Relaxed structures: Zn0.4375Cd0.5625Se/ZnSe0.25Te0.75 on InP(001)

Each layer is strained to the substrate's lattice, and an alloy is one quasirandom cell.

A superlattice of the two layers (Cd14Se30Te18Zn34), relaxed in r2SCAN:
96
Lattice="8.3226 0 0 0 8.3226 0 0 0 36.03" pbc="T T T"
Zn 0.024 0.094 0.615
Zn 0.034 4.066 0.61
Cd 4.133 0.002 0.767
Cd 4.094 4.154 0.779
Se 6.389 0.016 2.085
Se 6.384 4.151 2.086
Se 1.927 0.111 2.184
Se 1.899 4.042 2.23
Zn 1.995 2.051 3.679
Cd 6.291 2.077 3.711
Cd 1.991 6.258 3.676
Cd 6.334 6.252 3.675
Se 4.021 2.079 5.058
Se 0.113 1.962 5.243
Se 4.161 6.238 5.168
Se 8.321 6.355 5.385
Cd 4.101 0.035 6.739
Cd 0.031 4.114 6.744
Cd 4.09 4.12 6.735
Zn 0.03 0.04 6.773
Se 6.341 0.123 8.161
Se 1.953 0 8.299
Se 6.231 4.049 8.267
Se 2.052 4.165 8.405
Zn 2.01 2.057 9.68
Zn 6.31 2.057 9.666
Zn 2.002 6.269 9.693
Cd 6.313 6.276 9.672
Se 4.163 2.049 10.878
Se 4.045 6.262 11.012
Se 8.318 2.078 11.127
Se 0.112 6.245 11.255
Zn 0.031 0.04 12.548
Cd 4.124 4.107 12.504
Cd 4.109 0.047 12.557
Zn 0.027 4.122 12.553
Se 6.342 0.002 13.931
Se 6.333 4.166 13.945
Se 1.981 4.027 14.046
Se 1.961 0.123 14.064
Zn 2.039 2.078 15.535
Cd 6.27 2.071 15.544
Cd 2.064 6.23 15.489
Cd 6.266 6.26 15.549
Se 4.038 2.056 16.984
Se 0.115 2.068 17.055
Se 0.028 6.259 17.141
Se 4.14 6.262 17.11
Zn 4.052 0.037 18.447
Zn 0.027 4.145 18.382
Zn 4.13 4.119 18.352
Zn 0.103 0.021 18.458
Se 2.073 0.021 19.937
Te 6.245 0.042 19.899
Te 6.242 4.132 19.897
Te 2.08 4.149 19.951
Zn 1.996 1.991 21.433
Zn 2.085 6.342 21.374
Zn 6.234 6.251 21.413
Zn 6.336 2.086 21.515
Se 0.023 2.07 22.935
Te 4.149 2.07 22.934
Te 0.009 6.261 22.961
Te 4.153 6.254 22.973
Zn 0.014 0.114 24.435
Zn 0.018 4.059 24.413
Zn 4.182 0.025 24.517
Zn 4.158 4.136 24.51
Te 2.08 0.053 26.034
Te 6.274 0.056 26.041
Te 2.068 4.099 26.042
Te 6.268 4.109 26.045
Zn 2.09 6.24 27.499
Zn 6.262 6.256 27.528
Zn 2.106 2.069 27.702
Zn 6.246 2.064 27.713
Se 0.024 2.054 29.055
Se 4.162 2.054 29.094
Te 0.028 6.265 29.062
Te 4.16 6.259 29.089
Zn 0.012 4.063 30.451
Zn 4.173 4.053 30.525
Zn 0.087 0.096 30.556
Zn 4.08 0.099 30.616
Se 2.047 0.06 32.045
Te 2.053 4.112 32.041
Te 6.282 0.051 32.068
Te 6.292 4.113 32.055
Zn 2.043 6.338 33.431
Zn 1.947 1.997 33.591
Zn 6.305 6.241 33.56
Zn 6.388 2.085 33.7
Te 4.139 2.076 34.996
Te 4.133 6.244 34.977
Se 0.034 2.07 35.168
Te 0.056 6.251 35.151
